Relaxed crystal structures

Sr2PtH2 (P-3m1), relaxed in r2SCAN:
{"group": "P-3m1", "cell": {"a": 4.195, "c": 7.07}, "sites": [["Sr", "2d", "1/3", "2/3", 0.2595], ["H", "2d", "1/3", "2/3", 0.6184], ["Pt", "1a", 0, 0, 0]]}

La2Pt (Pnma), relaxed in r2SCAN:
{"group": "Pnma", "cell": {"a": 6.107, "b": 4.473, "c": 14.019}, "sites": [["La", "4c", 0.8562, 0.25, 0.1579], ["La", "4c", 0.6509, 0.25, 0.9054], ["Pt", "4c", 0.1725, 0.25, 0.9788]]}

La2Pt (Pnma), no spin, relaxed in r2SCAN:
{"group": "Pnma", "cell": {"a": 14.225, "b": 4.25, "c": 6.972}, "sites": [["La", "4c", 0.1983, 0.25, 0.7465], ["La", "4c", 0.0478, 0.25, 0.2276], ["Pt", "4c", 0.8682, 0.25, 1.0047]]}

Ac2Pt (Pnma), relaxed in r2SCAN:
{"group": "Pnma", "cell": {"a": 6.395, "b": 4.497, "c": 14.848}, "sites": [["Ac", "4c", 0.8596, 0.25, 0.1605], ["Ac", "4c", 0.6493, 0.25, 0.9064], ["Pt", "4c", 0.1695, 0.25, 0.9789]]}

Ac2Pt (Pnma), relaxed in r2SCAN:
{"group": "Pnma", "cell": {"a": 14.937, "b": 4.418, "c": 7.184}, "sites": [["Ac", "4c", 0.2055, 0.25, 0.7625], ["Ac", "4c", 0.0414, 0.25, 0.2316], ["Pt", "4c", 0.8705, 0.25, -0.0045]]}

Ac2Pt (R-3m), relaxed in r2SCAN:
{"group": "R-3m", "cell": {"a": 4.459, "c": 20.618}, "sites": [["Ac", "6c", 0, 0, 0.2548], ["Pt", "3a", 0, 0, 0]]}

Ac2Pt (Fd-3m), relaxed in r2SCAN:
{"group": "Fd-3m", "origin": 2, "cell": {"a": 12.388}, "sites": [["Ac", "32e", 0.245, 0.245, 0.245], ["Pt", "16c", 0, 0, 0]]}

Ac2Pt (Pnma), relaxed in r2SCAN:
{"group": "Pnma", "cell": {"a": 7.799, "b": 5.23, "c": 9.691}, "sites": [["Ac", "4c", 0.0023, 0.25, 0.1583], ["Ac", "4c", 0.1384, 0.25, 0.5927], ["Pt", "4c", 0.2392, 0.25, 0.9153]]}
